Relaxed point defects in ScSiTeSe2 (P-1)

Each is one defect in a periodic cell, named by the atoms that it adds and removes. Nearby atoms may have rearranged, and its site needn't be the most stable one. Unless it was free, the lattice is the bulk crystal's, which may come from another functional.

Si in place of one Te atom (Sc10Se20Si11Te9, charge -1, atomic moments summing to 0.4 μB), relaxed in r2SCAN+rVV10:
50
Lattice="0.1657 -7.8131 -6.9162 10.065 -5.7309 0 -3.5545 -9.3809 6.9173" pbc="T T T"
Sc 3.495 -9.748 -6.887
Si 0.206 -7.814 -5.633
Se 9.021 -15.471 -5.264
Si 2.452 -7.802 -5.301
Se 2.312 -11.594 -5.225
Se 9.011 -11.633 -5.227
Se 5.702 -9.739 -5.217
Te 5.789 -13.558 -5.008
Te 1.056 -5.739 -1.952
Te 7.744 -17.215 -1.905
Te 4.394 -11.467 -1.928
Se 4.513 -15.282 -1.681
Se 1.171 -13.398 -1.692
Se 7.878 -13.404 -1.699
Se 1.154 -9.534 -1.712
Se 7.875 -9.539 -1.706
Se 4.524 -7.669 -1.717
Si 3.407 -17.217 -1.121
Si 0.069 -11.478 -1.135
Si 6.777 -11.468 -1.145
Si 3.433 -5.731 -1.148
Sc 3.317 -20.946 0.004
Sc 6.694 -19.231 0.037
Sc -0.049 -15.262 0.032
Sc 6.685 -15.226 -0.002
Sc 3.323 -13.46 -0.003
Sc 3.332 -9.474 -0.024
Sc -0.015 -7.714 -0.019
Sc 6.707 -7.704 -0.024
Sc -0.002 -3.721 -0.018
Si 3.243 -17.193 1.139
Si -0.106 -11.466 1.126
Si 6.611 -11.456 1.112
Si 3.244 -5.709 1.112
Se 2.153 -15.26 1.699
Se -1.185 -13.403 1.708
Se 5.515 -13.387 1.676
Se -1.208 -9.522 1.669
Se 5.497 -9.53 1.665
Se 2.154 -7.66 1.659
Te 5.633 -17.201 1.921
Te 2.284 -11.463 1.906
Te -1.071 -5.733 1.897
Te 4.26 -15.11 5.032
Te 0.883 -9.38 4.974
Se 0.98 -13.187 5.23
Se -2.369 -11.316 5.212
Se 4.364 -11.323 5.241
Se -2.38 -7.456 5.22
Si 6.649 -15.12 5.912

Si in place of one Se atom (Sc10Se19Si11Te10, charge +2), loosely relaxed in r2SCAN+rVV10:
50
Lattice="0.1657 -7.8131 -6.9162 10.065 -5.7309 0 -3.5545 -9.3809 6.9173" pbc="T T T"
Si 8.004 -12.385 -6.044
Si -0.062 -7.962 -5.741
Se 5.597 -9.697 -5.308
Se 9.118 -15.707 -5.181
Se 2.403 -11.591 -5.191
Te 2.318 -7.738 -4.936
Te 6.02 -13.656 -4.835
Te 7.847 -17.104 -1.908
Te 4.461 -11.438 -1.867
Te 1.078 -5.811 -1.875
Se 4.563 -15.134 -1.654
Se 7.939 -9.588 -1.663
Se 4.622 -7.68 -1.663
Se 1.212 -13.4 -1.638
Se 7.976 -13.426 -1.598
Se 1.252 -9.527 -1.629
Si 3.478 -17.066 -1.197
Si 0.152 -11.451 -1.069
Si 6.831 -11.51 -1.056
Si 3.483 -5.766 -1.144
Sc 6.777 -19.03 -0.138
Sc -0.02 -15.184 0.024
Sc 0.038 -3.877 0.021
Sc 3.194 -1.892 0.018
Sc 6.721 -15.178 0.084
Sc 3.365 -13.399 0.072
Sc 3.405 -9.469 0.054
Sc 6.761 -7.852 0.069
Sc 0.09 -7.76 0.113
Si 3.237 -17.185 1.081
Si 3.406 -5.643 1.124
Si 6.679 -11.52 1.207
Si -0.096 -11.45 1.18
Se 2.139 -15.273 1.707
Se -1.241 -13.392 1.674
Se 5.556 -9.587 1.747
Se 5.533 -13.427 1.792
Se -1.193 -9.533 1.771
Se 2.36 -7.588 1.769
Te 5.596 -17.331 1.926
Te 2.287 -11.452 1.963
Te -1.007 -5.812 2.008
Se 4.594 -11.015 4.922
Se 0.701 -13.115 5.039
Te 0.902 -9.383 4.983
Te 4.127 -14.985 5.236
Se -2.421 -11.339 5.165
Se -2.396 -7.475 5.271
Si 6.629 -15.157 5.847
Sc 2.848 -12.343 6.278

Si in place of one Se atom (Sc10Se19Si11Te10, charge +4), loosely relaxed in r2SCAN+rVV10:
50
Lattice="0.1657 -7.8131 -6.9162 10.065 -5.7309 0 -3.5545 -9.3809 6.9173" pbc="T T T"
Sc 3.478 -9.668 -6.836
Si 0.134 -7.803 -5.492
Se 5.738 -9.732 -5.271
Se 2.273 -11.573 -5.173
Te 5.911 -13.39 -5.106
Se 9.065 -15.566 -5.006
Te 2.52 -7.738 -4.808
Si 8.213 -13.468 -4.197
Te 7.812 -17.092 -2.027
Te 4.396 -11.427 -2.05
Se 4.526 -15.23 -1.762
Se 7.991 -13.327 -1.819
Se 4.654 -7.679 -1.751
Se 1.174 -13.404 -1.729
Se 1.202 -9.523 -1.706
Se 7.964 -9.471 -1.739
Te 1.239 -5.732 -1.721
Si 6.752 -11.345 -1.261
Si 3.425 -17.152 -1.158
Si 0.108 -11.47 -1.137
Si 3.806 -5.703 -1.114
Sc 6.845 -18.955 -0.169
Sc 6.623 -15.266 -0.009
Sc 0.017 -15.162 0.029
Sc 3.338 -13.43 -0.049
Sc 3.398 -9.526 -0.045
Sc 6.758 -7.703 -0.045
Sc 0.006 -3.8 0.022
Sc 0.089 -7.842 0.107
Si 2.516 -5.713 0.732
Si 6.65 -11.521 1.021
Si 3.269 -17.152 1.104
Si -0.094 -11.438 1.124
Se 5.526 -13.41 1.618
Se 5.582 -9.558 1.589
Se 2.184 -15.221 1.7
Se -1.211 -13.37 1.697
Se -1.26 -9.525 1.668
Se 2.21 -7.698 1.727
Te 5.652 -17.287 1.909
Te 2.298 -11.434 1.904
Te -1.083 -5.779 1.907
Te 4.233 -15.042 4.989
Te 0.852 -9.366 5.002
Se 0.896 -13.033 5.106
Se 4.433 -11.266 5.204
Se -2.375 -7.435 5.315
Se -2.483 -11.171 5.458
Si 6.483 -14.958 6.018
Sc 2.996 -12.963 6.653

Si in place of one Se atom (Sc10Se19Si11Te10, charge -2), relaxed in r2SCAN+rVV10:
50
Lattice="0.1657 -7.8131 -6.9162 10.065 -5.7309 0 -3.5545 -9.3809 6.9173" pbc="T T T"
Si 0.084 -7.827 -5.81
Se 9.041 -15.487 -5.256
Se 9.004 -11.654 -5.254
Se 2.331 -11.6 -5.259
Se 5.709 -9.724 -5.246
Te 5.803 -13.54 -5.033
Te 2.456 -7.888 -4.998
Te 1.055 -5.707 -1.965
Te 7.756 -17.176 -1.912
Te 4.402 -11.46 -1.924
Se 4.515 -15.26 -1.655
Se 1.185 -13.39 -1.667
Se 7.886 -13.401 -1.704
Se 7.875 -9.546 -1.704
Se 4.537 -7.66 -1.71
Se 1.172 -9.55 -1.634
Si 3.437 -5.719 -1.176
Si 3.407 -17.198 -1.103
Si 6.779 -11.481 -1.133
Si 0.035 -11.515 -0.981
Sc 3.338 -20.917 -0.018
Sc 6.731 -19.206 0
Sc -0.08 -15.156 0.039
Sc 6.72 -15.236 0.024
Sc 3.307 -13.438 0.031
Sc 3.323 -9.479 -0.008
Sc 0.008 -7.727 -0.028
Sc 6.701 -7.714 -0.027
Sc 0.005 -3.756 -0.033
Sc 3.376 -1.95 -0.023
Si 6.629 -11.459 1.127
Si 3.261 -5.712 1.084
Si 3.272 -17.144 1.163
Si -0.193 -11.578 1.284
Se -1.176 -9.466 1.639
Se 2.108 -15.234 1.715
Si -1.304 -13.479 1.702
Se 5.525 -13.386 1.687
Se 5.531 -9.518 1.665
Se 2.178 -7.632 1.675
Te 5.676 -17.249 1.925
Te 2.295 -11.42 1.887
Te -1.053 -5.717 1.9
Te 4.214 -15.113 4.983
Te 0.873 -9.354 5.002
Se 0.988 -13.175 5.202
Se -2.35 -11.321 5.21
Se 4.331 -11.302 5.214
Se -2.379 -7.477 5.181
Si 6.606 -15.122 5.761

Si in place of one Se atom (Sc10Se19Si11Te10, charge +3, atomic moments summing to 0.6 μB), loosely relaxed in r2SCAN+rVV10:
50
Lattice="0.1657 -7.8131 -6.9162 10.065 -5.7309 0 -3.5545 -9.3809 6.9173" pbc="T T T"
Sc 3.499 -9.692 -6.874
Si 0.08 -7.731 -5.607
Se 5.742 -9.744 -5.288
Te 5.889 -13.414 -5.2
Se 2.265 -11.558 -5.208
Se 9.073 -15.548 -5.144
Te 2.474 -7.755 -4.887
Si 8.211 -13.489 -4.196
Te 7.811 -17.066 -2.006
Te 4.401 -11.434 -1.998
Se 7.945 -9.509 -1.756
Se 4.644 -7.711 -1.763
Se 4.541 -15.223 -1.735
Se 1.176 -13.387 -1.709
Se 1.194 -9.5 -1.68
Te 1.234 -5.762 -1.705
Se 7.925 -13.337 -1.617
Si 3.445 -17.155 -1.16
Si 6.744 -11.349 -1.159
Si 0.108 -11.448 -1.124
Si 3.892 -5.727 -1.04
Sc 6.852 -18.964 -0.18
Sc 6.761 -7.709 -0.057
Sc 0.012 -15.173 0.018
Sc 6.645 -15.209 0.037
Sc 3.341 -13.432 -0.028
Sc 3.388 -9.507 -0.017
Sc 0.001 -3.768 -0.038
Sc 0.019 -7.812 0.127
Si 2.468 -5.717 0.703
Si 3.28 -17.169 1.098
Si -0.097 -11.436 1.138
Si 6.62 -11.446 1.108
Se 2.178 -15.245 1.69
Se -1.208 -13.38 1.687
Se 5.511 -13.367 1.668
Se -1.255 -9.545 1.73
Se 5.544 -9.489 1.664
Se 2.18 -7.686 1.736
Te 5.659 -17.303 1.906
Te 2.296 -11.442 1.912
Te -1.081 -5.734 1.92
Te 4.245 -15.066 4.966
Te 0.874 -9.361 4.995
Se 0.937 -13.07 5.107
Se 4.45 -11.267 5.195
Se -2.41 -11.217 5.331
Se -2.356 -7.44 5.281
Si 6.536 -15.022 5.923
Sc 3.045 -13 6.659

Si in place of one Se atom (Sc10Se19Si11Te10, charge -1, atomic moments summing to 0.4 μB), relaxed in r2SCAN+rVV10:
50
Lattice="0.1657 -7.8131 -6.9162 10.065 -5.7309 0 -3.5545 -9.3809 6.9173" pbc="T T T"
Si 0.077 -7.818 -5.82
Se 9.045 -15.483 -5.267
Se 2.323 -11.601 -5.265
Se 8.999 -11.65 -5.251
Se 5.703 -9.739 -5.244
Te 5.807 -13.55 -5.031
Te 2.445 -7.869 -5.003
Te 1.062 -5.72 -1.979
Te 7.774 -17.182 -1.89
Te 4.388 -11.464 -1.922
Se 4.518 -15.258 -1.654
Se 7.885 -13.407 -1.695
Se 7.872 -9.553 -1.716
Se 4.538 -7.675 -1.711
Se 1.179 -13.384 -1.65
Se 1.143 -9.576 -1.629
Si 3.436 -5.736 -1.171
Si 3.413 -17.195 -1.099
Si 6.771 -11.484 -1.14
Si 0.042 -11.516 -0.947
Sc 3.312 -20.929 -0.02
Sc 6.678 -19.216 -0.023
Sc -0.053 -15.214 -0.001
Sc 6.712 -15.228 0.031
Sc 3.322 -13.444 0.041
Sc 3.329 -9.476 -0.004
Sc -0.002 -7.717 -0.021
Sc 6.711 -7.715 -0.035
Sc -0.003 -3.745 -0.045
Sc 3.378 -1.971 -0.02
Si 6.628 -11.45 1.12
Si 3.264 -5.712 1.088
Si 3.264 -17.161 1.165
Si -0.139 -11.497 1.34
Si -1.267 -13.441 1.631
Se 2.103 -15.246 1.707
Se 5.531 -13.378 1.699
Se 5.528 -9.513 1.667
Se -1.18 -9.436 1.681
Se 2.173 -7.631 1.669
Te 5.669 -17.249 1.918
Te 2.321 -11.418 1.929
Te -1.051 -5.707 1.895
Te 4.216 -15.102 4.976
Te 0.882 -9.373 4.998
Se 0.977 -13.188 5.192
Se -2.345 -11.313 5.203
Se 4.327 -11.309 5.219
Se -2.376 -7.47 5.17
Si 6.604 -15.116 5.754

Te in place of one Sc atom (Sc9Se20Si10Te11, charge +1), relaxed in r2SCAN+rVV10:
50
Lattice="0.1657 -7.8131 -6.9162 10.065 -5.7309 0 -3.5545 -9.3809 6.9173" pbc="T T T"
Si 0.082 -7.814 -5.789
Se 9.053 -15.482 -5.243
Se 8.953 -11.68 -5.173
Se 2.314 -11.612 -5.225
Se 5.717 -9.766 -5.244
Te 5.803 -13.558 -5.011
Te 2.463 -7.82 -4.998
Te 7.782 -17.121 -1.932
Te 4.393 -11.453 -1.914
Te 1.04 -5.744 -1.932
Se 4.528 -15.263 -1.693
Se 1.174 -13.407 -1.681
Se 7.89 -13.382 -1.688
Se 1.165 -9.539 -1.679
Se 7.879 -9.533 -1.705
Se 4.536 -7.685 -1.689
Si 3.409 -17.189 -1.17
Si 0.114 -11.477 -1.08
Si 6.773 -11.454 -1.131
Si 3.418 -5.761 -1.132
Te 6.667 -19.078 -0.026
Sc -0.038 -15.231 -0.013
Sc 6.69 -15.124 0.007
Sc 3.346 -13.444 0.004
Sc 3.347 -9.475 0.024
Sc 0.005 -7.706 0.01
Sc 6.706 -7.727 -0.016
Sc -0.01 -3.763 -0.013
Sc 3.351 -2.008 0.001
Si 3.221 -17.213 1.092
Si 6.625 -11.432 1.13
Si 3.25 -5.728 1.127
Si -0.088 -11.44 1.183
Se 2.142 -15.284 1.67
Se 5.511 -13.361 1.701
Se -1.218 -9.515 1.7
Se 5.518 -9.509 1.7
Se 2.159 -7.663 1.707
Se -1.148 -13.384 1.75
Te 5.61 -17.152 1.948
Te -1.066 -5.731 1.927
Te 2.3 -11.489 1.979
Te 4.23 -15.122 4.958
Te 0.862 -9.385 4.991
Se 4.304 -11.323 5.106
Se -2.304 -7.536 5.12
Se 0.957 -13.208 5.207
Se -2.359 -11.335 5.229
Si 6.605 -15.133 5.779
Sc 3.129 -13.177 6.889

Te in place of one Sc atom (Sc9Se20Si10Te11, charge -1), loosely relaxed in r2SCAN+rVV10:
50
Lattice="0.1657 -7.8131 -6.9162 10.065 -5.7309 0 -3.5545 -9.3809 6.9173" pbc="T T T"
Sc 6.928 -11.546 -6.807
Si 0.038 -7.761 -5.801
Se 2.321 -11.634 -5.239
Se 5.621 -9.742 -5.199
Se 8.922 -11.743 -5.057
Te 5.792 -13.582 -5.002
Te 2.44 -7.796 -5.04
Te 8.061 -17.05 -2.289
Te 1.089 -5.749 -1.972
Te 4.416 -11.499 -1.891
Se 7.869 -13.494 -1.677
Se 1.254 -13.421 -1.684
Se 7.88 -9.609 -1.676
Se 1.314 -9.522 -1.704
Se 4.574 -7.683 -1.7
Se 4.522 -15.301 -1.648
Si 0.195 -11.455 -1.182
Si 3.354 -17.176 -1.07
Si 6.803 -11.553 -1.121
Si 3.456 -5.754 -1.144
Sc -0.174 -15.167 -0.089
Sc 0.011 -7.751 -0.066
Te 6.645 -18.382 0.035
Sc 6.703 -15.439 0.012
Sc 3.409 -9.491 0.026
Sc 6.735 -7.738 -0.022
Sc 0.011 -3.791 -0.045
Sc 3.329 -1.995 -0.014
Sc 3.378 -13.485 0.054
Si 6.655 -11.521 1.131
Si -0.026 -11.418 1.094
Si 3.258 -5.751 1.112
Si 3.128 -17.157 1.205
Se 8.924 -7.703 1.57
Se 1.997 -15.222 1.674
Se 5.575 -13.453 1.691
Se -1.191 -13.26 1.704
Se 5.578 -9.563 1.68
Se -1.172 -9.532 1.658
Se 2.169 -7.684 1.672
Te -1.012 -5.799 1.866
Te 2.336 -11.461 1.962
Te 5.347 -17.095 2.332
Te 4.199 -15.057 5.042
Te 0.836 -9.358 5.013
Se -2.324 -7.538 5.058
Se 1.005 -13.194 5.248
Se 4.315 -11.232 5.22
Se -2.388 -11.331 5.251
Si 6.62 -15.066 5.773

Te in place of one Sc atom (Sc9Se20Si10Te11, charge -3), loosely relaxed in r2SCAN+rVV10:
50
Lattice="0.1657 -7.8131 -6.9162 10.065 -5.7309 0 -3.5545 -9.3809 6.9173" pbc="T T T"
Si 0.051 -7.703 -5.809
Se 2.32 -11.635 -5.235
Se 5.677 -9.746 -5.217
Se 8.962 -11.669 -5.106
Te 5.814 -13.557 -5.015
Te 2.437 -7.841 -5.006
Te 8 -16.936 -2.433
Te 4.404 -11.486 -1.903
Te 1.045 -5.779 -1.911
Se 4.488 -15.297 -1.689
Se 1.173 -13.423 -1.684
Se 7.885 -13.428 -1.694
Se 7.862 -9.581 -1.658
Se 4.545 -7.674 -1.679
Se 1.244 -9.56 -1.642
Si 0.043 -11.49 -1.177
Si 3.473 -17.298 -1.116
Si 6.785 -11.523 -1.113
Si 3.423 -5.746 -1.12
Te 6.776 -18.043 -0.086
Sc 3.405 -20.873 0.021
Sc 6.707 -15.355 0.001
Sc -0.161 -15.137 0.028
Sc 3.345 -13.511 0.012
Sc 3.351 -9.506 0.034
Sc -0.023 -7.795 -0.008
Sc 6.718 -7.707 -0.019
Sc 0.006 -3.776 -0.028
Sc 3.381 -1.978 -0.008
Si -0.205 -11.554 1.108
Si 6.606 -11.509 1.14
Si 3.267 -5.755 1.137
Si 3.303 -17.209 1.169
Se 8.926 -7.658 1.541
Se 2.117 -15.301 1.635
Se 5.511 -13.417 1.705
Se -1.163 -9.538 1.698
Se 5.539 -9.542 1.668
Se 2.167 -7.676 1.706
Te 2.249 -11.465 1.834
Te -1.052 -5.797 1.866
Se -0.874 -13.492 2.027
Te 5.477 -17.123 2.344
Se 4.086 -11.435 4.995
Te 4.214 -15.085 5.05
Te 0.875 -9.339 5.102
Se -2.273 -7.539 5.078
Se 0.988 -13.216 5.266
Se -2.372 -11.333 5.285
Si 6.648 -15.043 5.769

Te in place of one Sc atom (Sc9Se20Si10Te11, charge -2, atomic moments summing to 0.6 μB), loosely relaxed in r2SCAN+rVV10:
50
Lattice="0.1657 -7.8131 -6.9162 10.065 -5.7309 0 -3.5545 -9.3809 6.9173" pbc="T T T"
Si 0.032 -7.726 -5.812
Se 2.319 -11.627 -5.247
Se 5.621 -9.741 -5.215
Se 8.937 -11.7 -5.079
Te 5.798 -13.571 -5.009
Te 2.428 -7.809 -5.04
Te 8.02 -17.014 -2.336
Te 1.061 -5.761 -1.953
Te 4.414 -11.504 -1.893
Se 7.88 -13.466 -1.688
Se 1.226 -13.418 -1.688
Se 7.869 -9.598 -1.664
Se 1.283 -9.543 -1.678
Se 4.561 -7.676 -1.695
Se 4.514 -15.325 -1.649
Si 0.128 -11.473 -1.174
Si 3.4 -17.262 -1.096
Si 6.797 -11.545 -1.114
Si 3.435 -5.747 -1.143
Sc -0.166 -15.153 -0.053
Te 6.719 -18.181 0.047
Sc 6.717 -15.398 0.021
Sc 3.373 -13.513 0.034
Sc 3.392 -9.497 0.022
Sc -0.007 -7.772 -0.044
Sc 6.726 -7.723 -0.019
Sc 0.004 -3.78 -0.038
Sc 3.338 -1.981 -0.03
Sc 3.384 -20.894 0.07
Si -0.051 -11.484 1.112
Si 6.634 -11.516 1.139
Si 3.263 -5.747 1.115
Si 3.187 -17.181 1.182
Se 8.921 -7.676 1.561
Se 2.038 -15.257 1.651
Se 5.548 -13.434 1.71
Se 5.565 -9.551 1.676
Se -1.142 -9.549 1.676
Se 2.172 -7.678 1.674
Se -1.003 -13.381 1.867
Te 2.341 -11.459 1.911
Te -1.027 -5.796 1.864
Te 5.374 -17.098 2.354
Te 4.193 -15.066 5.049
Te 0.851 -9.349 5.035
Se 4.198 -11.36 5.118
Se -2.309 -7.529 5.064
Se 0.99 -13.201 5.246
Se -2.399 -11.328 5.256
Si 6.623 -15.046 5.765

Te in place of one Si atom (Sc10Se20Si9Te11, charge +2), loosely relaxed in r2SCAN+rVV10:
50
Lattice="0.1657 -7.8131 -6.9162 10.065 -5.7309 0 -3.5545 -9.3809 6.9173" pbc="T T T"
Se 2.347 -11.671 -5.317
Te -0.045 -7.786 -5.344
Se 5.57 -9.679 -5.202
Se 8.971 -10.972 -5.119
Te 5.893 -13.552 -5
Te 2.71 -7.9 -4.93
Te 7.743 -17.121 -1.954
Te 4.378 -11.473 -1.963
Te 1.145 -5.797 -2.01
Se 4.514 -15.264 -1.674
Se 1.153 -13.395 -1.716
Se 7.9 -13.393 -1.689
Se 7.869 -9.573 -1.722
Se 1.159 -9.521 -1.731
Se 4.619 -7.717 -1.705
Si 3.398 -17.195 -1.154
Si 3.521 -5.782 -1.161
Si 0.064 -11.454 -1.147
Si 6.748 -11.479 -1.149
Sc 0.066 -3.871 -0.184
Sc 6.74 -19.078 -0.141
Sc 3.364 -2.033 -0.092
Sc 3.302 -20.849 0.023
Sc 0.016 -15.175 0.013
Sc 6.703 -15.172 -0.02
Sc 3.327 -13.421 -0.027
Sc 3.33 -9.491 -0.033
Sc 6.714 -7.82 0.047
Sc 0.029 -7.736 -0.027
Si 3.181 -17.177 1.11
Si 6.542 -11.465 1.113
Si -0.095 -11.424 1.113
Si 3.333 -5.76 1.095
Se 2.163 -15.226 1.721
Se 5.491 -13.415 1.706
Se -1.222 -13.347 1.651
Se 5.429 -9.564 1.712
Se -1.217 -9.488 1.671
Se 2.184 -7.657 1.667
Se 8.924 -8.226 1.752
Te 2.268 -11.454 1.913
Te -1.121 -5.634 1.935
Te 5.545 -17.311 2.014
Te 0.852 -9.358 4.97
Te 4.217 -15.103 5.118
Se 1.024 -13.198 5.182
Se 4.339 -11.297 5.181
Se -2.415 -11.254 5.271
Se -2.382 -7.504 5.309
Si 6.552 -15.105 5.921

Te in place of one Si atom (Sc10Se20Si9Te11, charge +1, atomic moments summing to 0.6 μB), relaxed in r2SCAN+rVV10:
50
Lattice="0.1657 -7.8131 -6.9162 10.065 -5.7309 0 -3.5545 -9.3809 6.9173" pbc="T T T"
Se 2.341 -11.651 -5.277
Se 8.882 -11.111 -5.164
Se 5.657 -9.669 -5.211
Te 0.005 -7.784 -5.177
Te 5.852 -13.554 -5.018
Te 2.807 -7.863 -4.947
Te 7.736 -17.173 -1.958
Te 4.398 -11.455 -1.981
Te 1.114 -5.759 -1.984
Se 1.164 -9.548 -1.751
Se 4.505 -15.258 -1.73
Se 1.164 -13.402 -1.738
Se 7.908 -13.396 -1.734
Se 7.888 -9.562 -1.74
Se 4.594 -7.694 -1.712
Se -2.251 -15.316 -1.522
Si 3.399 -17.185 -1.168
Si 0.056 -11.474 -1.171
Si 6.776 -11.476 -1.177
Si 3.49 -5.762 -1.16
Sc 6.687 -15.18 -0.052
Sc 3.343 -13.42 -0.057
Sc 3.337 -9.492 -0.051
Sc 0.011 -3.875 -0.073
Sc 3.383 -2.032 -0.058
Sc 3.293 -20.868 -0.005
Sc 6.687 -19.069 -0.038
Sc 0.019 -15.165 0.003
Sc 6.699 -7.807 0.024
Sc 0.016 -7.749 -0.047
Si 3.242 -17.142 1.098
Si 6.581 -11.481 1.086
Si -0.101 -11.444 1.09
Si 3.305 -5.749 1.097
Se -1.213 -9.513 1.644
Se 2.184 -7.67 1.648
Se 2.18 -15.203 1.694
Se -1.208 -13.36 1.671
Se 5.494 -13.406 1.662
Se 5.45 -9.582 1.683
Se 8.799 -8.147 1.722
Te 5.61 -17.122 1.939
Te 2.272 -11.46 1.88
Te -1.103 -5.805 1.921
Te 0.848 -9.359 4.972
Te 4.248 -15.111 5.154
Se 0.998 -13.19 5.168
Se 4.341 -11.291 5.181
Se -2.431 -11.255 5.38
Si 6.551 -15.106 6.064

Te in place of one Se atom (Sc10Se19Si10Te11, charge +2), relaxed in r2SCAN+rVV10:
50
Lattice="0.1657 -7.8131 -6.9162 10.065 -5.7309 0 -3.5545 -9.3809 6.9173" pbc="T T T"
Si 0.126 -7.882 -5.662
Se 9.041 -15.532 -5.167
Se 2.33 -11.603 -5.224
Se 5.683 -9.733 -5.244
Te 5.795 -13.57 -4.979
Te 8.995 -11.527 -4.976
Te 2.514 -7.864 -4.944
Te 7.763 -17.152 -1.947
Te 4.409 -11.427 -1.921
Te 1.069 -5.711 -1.901
Se 4.522 -15.255 -1.706
Se 1.163 -13.4 -1.68
Se 7.886 -13.387 -1.691
Se 1.17 -9.529 -1.686
Se 7.888 -9.513 -1.666
Se 4.56 -7.662 -1.682
Si 3.457 -5.729 -1.154
Si 3.415 -17.181 -1.146
Si 0.073 -11.463 -1.133
Si 6.78 -11.456 -1.124
Sc 6.711 -19.115 -0.012
Sc -0.018 -15.192 0.043
Sc 6.7 -15.166 -0.022
Sc 3.333 -13.449 -0.002
Sc 3.347 -9.465 0.009
Sc -0.008 -7.735 0.007
Sc 6.705 -7.736 0.036
Sc -0.002 -3.735 0.016
Sc 3.339 -1.981 -0.018
Si 3.238 -17.17 1.139
Si 3.255 -5.72 1.132
Si 6.617 -11.466 1.158
Si -0.105 -11.447 1.15
Se 2.152 -15.244 1.726
Se -1.206 -13.368 1.72
Se 5.502 -13.406 1.701
Se -1.222 -9.519 1.693
Se 5.511 -9.533 1.716
Se 2.174 -7.656 1.696
Te 2.278 -11.465 1.93
Te -1.073 -5.783 1.937
Te 5.616 -17.198 1.953
Te 4.221 -15.078 5.025
Te 0.867 -9.337 4.998
Se 0.95 -13.161 5.168
Se -2.396 -11.284 5.248
Se 4.353 -11.3 5.218
Se -2.379 -7.441 5.291
Si 6.575 -15.097 5.867
Sc 3.085 -13.081 6.85

Se in place of one Sc atom (Sc9Se21Si10Te10, charge +1), relaxed in r2SCAN+rVV10:
50
Lattice="0.1657 -7.8131 -6.9162 10.065 -5.7309 0 -3.5545 -9.3809 6.9173" pbc="T T T"
Si 0.08 -7.784 -5.795
Se 5.719 -9.776 -5.252
Se 9.05 -15.46 -5.244
Se 2.319 -11.613 -5.229
Se 8.99 -11.618 -5.222
Te 5.823 -13.558 -5.015
Te 2.463 -7.822 -4.997
Te 7.737 -17.199 -1.869
Te 4.388 -11.461 -1.91
Te 1.042 -5.737 -1.929
Se 4.527 -15.254 -1.694
Se 1.168 -13.412 -1.668
Se 7.895 -13.393 -1.689
Se 1.132 -9.555 -1.673
Se 7.878 -9.541 -1.706
Se 4.529 -7.693 -1.685
Si 3.429 -17.195 -1.181
Si 0.097 -11.495 -1.054
Si 6.772 -11.462 -1.132
Si 3.423 -5.759 -1.133
Se 6.664 -19.012 -0.035
Sc -0.057 -15.233 -0.006
Sc 6.69 -15.12 0.008
Sc 3.339 -13.453 0.009
Sc 3.338 -9.484 0.026
Sc 0.009 -7.7 0.017
Sc 6.707 -7.729 -0.019
Sc -0.008 -3.747 -0.017
Sc 3.356 -2.005 -0.004
Si 3.226 -17.229 1.079
Si 6.625 -11.439 1.131
Si 3.264 -5.725 1.126
Si -0.122 -11.451 1.207
Se 2.16 -15.299 1.676
Se -1.247 -13.38 1.704
Se 5.509 -13.371 1.704
Se -1.219 -9.503 1.709
Se 5.51 -9.518 1.696
Se 2.168 -7.66 1.706
Te 5.648 -17.231 1.883
Te -1.067 -5.717 1.927
Te 2.275 -11.513 1.995
Te 4.243 -15.138 4.944
Te 0.875 -9.385 4.988
Se 4.388 -11.311 5.145
Se 0.965 -13.207 5.203
Se -2.352 -11.313 5.224
Se -2.326 -7.479 5.158
Si 6.615 -15.104 5.777
Sc 3.156 -13.176 6.879

Se in place of one Sc atom (Sc9Se21Si10Te10, charge -1), loosely relaxed in r2SCAN+rVV10:
50
Lattice="0.1657 -7.8131 -6.9162 10.065 -5.7309 0 -3.5545 -9.3809 6.9173" pbc="T T T"
Sc 6.952 -11.568 -6.813
Si 0.038 -7.764 -5.793
Se 9.086 -15.521 -5.312
Se 2.328 -11.639 -5.23
Se 5.657 -9.745 -5.223
Se 8.961 -11.703 -5.102
Te 5.804 -13.583 -4.997
Te 2.44 -7.821 -5.032
Te 8.039 -17.061 -2.218
Te 1.082 -5.762 -1.954
Te 4.41 -11.493 -1.88
Se 4.478 -15.259 -1.689
Se 7.866 -13.489 -1.68
Se 1.244 -13.432 -1.675
Se 7.881 -9.612 -1.666
Se 1.294 -9.545 -1.685
Se 4.57 -7.696 -1.678
Si 3.325 -17.14 -1.108
Si 6.797 -11.552 -1.111
Si 0.203 -11.481 -1.13
Si 3.455 -5.761 -1.135
Se 6.442 -18.216 -0.219
Sc 6.655 -15.458 -0.03
Sc -0.213 -15.147 -0.048
Sc 3.4 -9.5 0.046
Sc -0.003 -7.774 -0.044
Sc 6.738 -7.751 -0.006
Sc 0.013 -3.8 -0.025
Sc 3.343 -2.001 -0.011
Sc 3.359 -13.488 0.069
Si -0.075 -11.495 1.141
Si 6.649 -11.535 1.142
Si 3.264 -5.756 1.122
Si 3.159 -17.156 1.173
Se -1.211 -9.569 1.63
Se 2.016 -15.245 1.689
Se 5.564 -13.473 1.683
Se -1.257 -13.311 1.676
Se 5.57 -9.576 1.7
Se 2.169 -7.687 1.684
Te -1.021 -5.818 1.886
Te 2.319 -11.475 1.983
Te 5.443 -17.18 2.208
Te 4.215 -15.087 5.03
Te 0.807 -9.358 5.006
Se -2.347 -7.531 5.086
Se 4.335 -11.196 5.173
Se 1.016 -13.208 5.257
Se -2.38 -11.352 5.262
Si 6.63 -15.082 5.781
